Relaxed structures: Rb2Mg3GeP4

In Rb2Mg3GeP4, one P atom in 16 was replaced by C, Si or S. All runs used one cell of 40 atoms, in which the atoms and the lattice relaxed.

Rb2Mg3GeP4 (C222), relaxed in HSE06:
{"group": "C222", "cell": {"a": 5.99, "b": 14.421, "c": 5.997}, "sites": [["Ge", "2c", 0, 0.5, 0.5], ["Mg", "2a", 0, 0, 0], ["Mg", "2b", 0, 0.5, 0], ["Mg", "2d", 0, 0, 0.5], ["P", "8l", 0.2306, 0.4036, 0.2691], ["Rb", "4k", 0.25, 0.25, 0.7394]]}

C substituting for P in Rb2Mg3GeP4 (C222), 1 in 16, spin-polarized, relaxed in HSE06:
40
Lattice="2.9922 7.1861 -5.9577 2.9906 -7.2173 -5.9946 -11.9383 -0.0017 0.0136" pbc="T T T"
Mg -5.938 -0.026 -11.906
P -4.564 -1.493 -10.38
P 1.401 -1.36 -10.351
P -1.409 1.385 -10.326
P 4.705 1.377 -10.249
Mg -3.023 -0.028 -8.951
Ge 0.007 0.008 -8.956
Ge -5.889 -0.097 -8.881
Mg 3.026 -0.008 -8.944
P -1.352 -1.39 -7.581
C -4.588 0.642 -7.586
P 1.395 1.397 -7.581
Rb -4.481 -3.605 -7.542
Rb 1.528 -3.581 -7.546
P -7.391 -1.48 -7.55
Rb -7.535 3.626 -7.484
Rb -1.375 3.662 -7.485
Mg -3.058 0.031 -6.056
Mg -2.992 -7.181 -5.992
Mg 0.017 -7.15 -5.98
Mg -5.955 -0.027 -6.019
Mg -0.015 0.02 -5.973
Mg 2.985 -0.033 -5.978
Mg -5.968 7.151 -5.945
Rb -7.427 -3.583 -4.484
Rb -1.514 -3.56 -4.452
P -4.577 -1.398 -4.355
P 1.357 -1.379 -4.355
P -7.319 1.378 -4.39
P -1.4 1.429 -4.392
Rb 1.498 3.608 -4.398
Rb -4.467 3.662 -4.334
Mg -8.947 0.002 -2.982
Ge -5.957 -0.015 -2.997
Mg -2.992 0.036 -3.006
Ge -0.012 0.035 -2.988
P -7.339 -1.409 -1.6
P -1.395 -1.337 -1.593
P -10.552 1.396 -1.594
P -4.608 1.42 -1.61

C substituting for P in Rb2Mg3GeP4 (C222), 1 in 16, spin-polarized, relaxed in PBEsol:
40
Lattice="2.9849 7.0064 -5.9262 2.9733 -7.0365 -5.9675 -11.8835 -0.0098 0.0164" pbc="T T T"
Mg -5.91 -0.033 -11.847
P -4.534 -1.505 -10.33
P 1.4 -1.385 -10.3
P -1.397 1.404 -10.281
P 4.666 1.398 -10.218
Mg -3.006 -0.017 -8.908
Ge 0.011 0.003 -8.91
Mg 3.014 -0.008 -8.902
Ge -5.855 -0.086 -8.832
Rb -4.458 -3.496 -7.486
Rb 1.515 -3.502 -7.489
P -7.355 -1.497 -7.506
P -1.352 -1.407 -7.54
C -4.566 0.664 -7.547
P 1.395 1.41 -7.538
Rb -7.458 3.503 -7.43
Rb -1.381 3.556 -7.434
Mg -2.98 -7.007 -5.964
Mg 0.012 -6.974 -5.954
Mg -5.929 -0.015 -5.987
Mg -3.044 0.038 -6.026
Mg -0.014 0.016 -5.941
Mg 2.972 -0.035 -5.948
Mg -5.935 6.971 -5.913
Rb -7.396 -3.519 -4.445
Rb -1.501 -3.479 -4.43
P -7.294 1.395 -4.363
P -1.398 1.443 -4.372
Rb 1.495 3.523 -4.396
P -4.555 -1.416 -4.342
P 1.357 -1.403 -4.339
Rb -4.443 3.558 -4.338
Mg -8.908 -0.006 -2.965
Ge -5.929 -0.019 -2.981
Mg -2.977 0.029 -2.991
Ge -0.01 0.026 -2.973
P -7.31 -1.43 -1.586
P -1.39 -1.365 -1.582
P -10.503 1.406 -1.583
P -4.583 1.43 -1.598

C substituting for P in Rb2Mg3GeP4 (C222), 1 in 16, spin-polarized, relaxed in r2SCAN:
40
Lattice="2.9962 7.1376 -5.9513 2.9845 -7.1683 -5.993 -11.9346 -0.01 0.0134" pbc="T T T"
Mg -5.938 -0.035 -11.899
P -4.557 -1.493 -10.373
P 1.403 -1.367 -10.346
P -1.412 1.383 -10.326
P 4.687 1.381 -10.258
Ge -5.885 -0.089 -8.874
Mg -3.026 -0.024 -8.947
Ge 0.005 0.004 -8.949
Mg 3.024 -0.01 -8.94
P -1.365 -1.389 -7.569
C -4.589 0.665 -7.582
P 1.399 1.393 -7.57
Rb -4.481 -3.582 -7.521
Rb 1.52 -3.566 -7.523
P -7.389 -1.482 -7.541
Rb -7.504 3.574 -7.464
Rb -1.38 3.625 -7.469
Mg -3.058 0.041 -6.052
Mg -2.996 -7.139 -5.99
Mg 0.01 -7.107 -5.979
Mg -5.955 -0.024 -6.017
Mg -0.016 0.017 -5.967
Mg 2.984 -0.035 -5.974
Mg -5.962 7.097 -5.939
Rb -7.427 -3.579 -4.479
Rb -1.51 -3.545 -4.455
P -4.57 -1.397 -4.365
P 1.364 -1.383 -4.358
P -7.324 1.374 -4.39
P -1.405 1.429 -4.393
Rb 1.501 3.584 -4.411
Rb -4.46 3.626 -4.347
Mg -8.944 -0.007 -2.98
Ge -5.954 -0.02 -2.998
Mg -2.989 0.031 -3.004
Ge -0.01 0.029 -2.986
P -7.341 -1.418 -1.595
P -1.398 -1.344 -1.588
P -10.544 1.386 -1.589
P -4.601 1.413 -1.604

Si substituting for P in Rb2Mg3GeP4 (C222), 1 in 16, spin-polarized, relaxed in HSE06:
40
Lattice="2.9462 7.2876 -6.0128 2.9742 -7.2447 -5.9487 -11.9827 0.0238 -0.071" pbc="T T T"
Mg -3.087 0.06 -12.005
Mg -0.09 0.055 -11.982
P -4.708 -1.342 -10.432
P 1.308 -1.347 -10.382
P 4.505 1.454 -10.391
P -1.49 1.404 -10.316
Mg -3.048 -0.118 -8.99
Ge -0.057 0.026 -8.973
Mg 2.937 0.038 -8.999
Ge -6.048 0.131 -9.037
P -7.434 -1.345 -7.693
Rb -7.605 3.745 -7.658
Rb -4.545 -3.616 -7.607
P -1.395 -1.404 -7.585
P 1.332 1.426 -7.604
Si -4.656 1.621 -7.629
Rb -1.541 3.694 -7.568
Rb 1.462 -3.608 -7.532
Mg -9.003 0.055 -6.075
Mg -0.035 -7.22 -5.971
Mg 2.959 -7.23 -5.95
Mg -6 -0.124 -6.028
Mg -3.003 0.034 -5.991
Mg -0.017 0.021 -5.984
Rb -7.567 -3.546 -4.513
P -7.326 1.403 -4.477
Rb -4.495 3.646 -4.476
Rb 1.452 3.662 -4.453
Rb -1.527 -3.622 -4.431
P -4.602 -1.407 -4.376
P 1.38 -1.357 -4.379
P -1.385 1.416 -4.37
Mg -8.98 0.05 -3.063
Ge -5.989 0.023 -3.031
Mg -3 0.018 -3.004
Ge -0.001 0.027 -2.992
P -7.387 -1.348 -1.663
P -10.595 1.435 -1.676
P -1.388 -1.374 -1.625
P -4.629 1.413 -1.634

Si substituting for P in Rb2Mg3GeP4 (C222), 1 in 16, spin-polarized, relaxed in PBEsol:
40
Lattice="2.9334 7.0984 -5.9716 2.9549 -7.0657 -5.9223 -11.923 0.018 -0.0732" pbc="T T T"
Mg -3.074 0.037 -11.939
Mg -0.091 0.038 -11.922
P -4.678 -1.38 -10.38
P 1.304 -1.372 -10.328
P -1.489 1.415 -10.273
P 4.481 1.465 -10.337
Ge -6.009 0.122 -8.981
Mg -3.043 -0.112 -8.937
Ge -0.06 0.019 -8.922
Mg 2.925 0.03 -8.949
P -7.403 -1.379 -7.646
P 1.327 1.437 -7.559
Si -4.63 1.621 -7.578
Rb -7.573 3.626 -7.596
Rb -4.528 -3.526 -7.549
Rb 1.459 -3.524 -7.48
P -1.392 -1.431 -7.541
Rb -1.521 3.59 -7.499
Mg -5.972 -0.116 -6.001
Mg -8.962 0.04 -6.045
Mg -2.993 0.028 -5.964
Mg -0.021 0.012 -5.952
Mg 2.94 -7.057 -5.92
Mg -0.038 -7.035 -5.945
Rb -7.525 -3.473 -4.518
P -7.305 1.416 -4.456
Rb -4.479 3.556 -4.451
Rb -1.518 -3.532 -4.424
P -4.578 -1.431 -4.358
P 1.372 -1.383 -4.358
P -1.387 1.43 -4.354
Rb 1.454 3.562 -4.435
Mg -8.941 0.032 -3.047
Ge -5.961 0.019 -3.018
Mg -2.988 0.014 -2.99
Ge -0.005 0.025 -2.976
P -7.351 -1.382 -1.657
P -10.537 1.443 -1.664
P -1.39 -1.393 -1.611
P -4.604 1.431 -1.625

Si substituting for P in Rb2Mg3GeP4 (C222), 1 in 16, spin-polarized, relaxed in r2SCAN:
40
Lattice="2.9491 7.2354 -6.0018 2.9712 -7.2016 -5.9514 -11.9798 0.0188 -0.0696" pbc="T T T"
Mg -3.084 0.046 -11.997
Mg -0.088 0.045 -11.974
P -4.695 -1.358 -10.43
P 1.315 -1.355 -10.379
P 4.502 1.445 -10.39
P -1.493 1.397 -10.317
Mg -3.047 -0.124 -8.984
Ge -0.055 0.018 -8.967
Mg 2.94 0.03 -8.993
Ge -6.039 0.118 -9.027
P -7.437 -1.359 -7.678
Rb -4.545 -3.6 -7.586
P -1.398 -1.412 -7.575
P 1.338 1.419 -7.594
Si -4.65 1.604 -7.62
Rb -7.606 3.702 -7.633
Rb 1.467 -3.592 -7.517
Rb -1.527 3.664 -7.539
Mg -9.003 0.044 -6.069
Mg -0.036 -7.176 -5.973
Mg 2.956 -7.19 -5.952
Mg -6.001 -0.126 -6.024
Mg -3.004 0.024 -5.988
Mg -0.018 0.015 -5.981
Rb -7.563 -3.534 -4.531
P -7.336 1.398 -4.477
Rb -4.496 3.625 -4.472
Rb 1.459 3.632 -4.457
Rb -1.524 -3.602 -4.444
P -4.598 -1.412 -4.379
P 1.383 -1.363 -4.38
P -1.393 1.412 -4.375
Mg -8.981 0.04 -3.06
Ge -5.989 0.02 -3.028
Mg -3.001 0.015 -3.003
Ge -0.004 0.024 -2.991
P -7.388 -1.353 -1.657
P -10.589 1.429 -1.67
P -1.396 -1.376 -1.618
P -4.623 1.412 -1.63

S substituting for P in Rb2Mg3GeP4 (C222), 1 in 16, spin-polarized, relaxed in HSE06:
40
Lattice="2.9706 7.1934 -5.978 2.9287 -7.1994 -6.0058 -12.0253 -0.0362 -0.1133" pbc="T T T"
P -4.727 -1.411 -10.481
P 4.388 1.369 -10.499
P 1.229 -1.413 -10.408
P -1.556 1.346 -10.411
Ge -6.294 -0.097 -9.275
Mg -3.216 0.04 -8.961
Ge -0.151 -0.013 -9.019
Mg 2.837 -0.034 -9.023
Rb -4.581 -3.637 -7.656
P -7.498 -1.412 -7.708
Rb -7.56 3.53 -7.686
Rb 1.385 -3.637 -7.559
P -1.518 -1.378 -7.622
P 1.274 1.367 -7.639
Rb -1.552 3.595 -7.559
S -4.292 1.534 -7.278
Mg -5.967 0.042 -6.197
Mg -9.056 -0.029 -6.12
Mg -0.022 -0.057 -6.005
Mg -2.935 0.05 -5.927
Rb -7.537 -3.624 -4.516
Rb -1.592 -3.633 -4.482
P -4.639 -1.38 -4.502
P -7.413 1.356 -4.541
Rb -4.514 3.586 -4.469
P 1.395 -1.414 -4.389
Rb 1.478 3.576 -4.431
P -1.339 1.354 -4.333
Mg -9.02 -0.03 -3.119
Ge -6.033 -0.021 -3.12
Mg -3.013 -0.051 -3.02
Ge 0.015 -0.037 -2.991
P -7.413 -1.402 -1.719
P -10.633 1.341 -1.721
P -4.672 1.339 -1.694
P -1.391 -1.441 -1.627
Mg -9.038 -0.03 -0.089
Mg -6.056 -0.026 -0.064
Mg -3.066 -0.039 -0.061
Mg -0.025 -0.012 -0.05

S substituting for P in Rb2Mg3GeP4 (C222), 1 in 16, spin-polarized, relaxed in r2SCAN:
40
Lattice="2.9733 7.1475 -5.9697 2.925 -7.1575 -6.0055 -12.0184 -0.0414 -0.1108" pbc="T T T"
P -4.714 -1.425 -10.478
P 4.389 1.359 -10.492
P 1.237 -1.418 -10.402
P -1.558 1.341 -10.407
Ge -6.289 -0.118 -9.268
Mg -3.218 0.038 -8.954
Ge -0.149 -0.016 -9.011
Mg 2.84 -0.038 -9.015
P -7.498 -1.426 -7.695
Rb -7.53 3.49 -7.664
Rb -4.586 -3.627 -7.633
P -1.523 -1.378 -7.611
P 1.282 1.364 -7.627
Rb 1.387 -3.614 -7.545
Rb -1.54 3.575 -7.542
S -4.292 1.54 -7.274
Mg -5.966 0.038 -6.195
Mg -9.052 -0.038 -6.113
Mg -0.023 -0.057 -5.999
Mg -2.938 0.051 -5.924
Rb -7.541 -3.619 -4.517
Rb -1.589 -3.611 -4.495
P -4.632 -1.382 -4.504
P -7.415 1.351 -4.542
Rb -4.517 3.569 -4.463
P 1.398 -1.416 -4.39
Rb 1.481 3.55 -4.444
P -1.345 1.355 -4.335
Mg -9.015 -0.036 -3.115
Ge -6.029 -0.024 -3.117
Mg -3.011 -0.053 -3.017
Ge 0.013 -0.036 -2.99
P -7.412 -1.406 -1.71
P -10.622 1.337 -1.713
P -4.662 1.337 -1.685
P -1.395 -1.444 -1.622
Mg -9.031 -0.035 -0.087
Mg -6.051 -0.028 -0.062
Mg -3.062 -0.041 -0.06
Mg -0.022 -0.016 -0.051
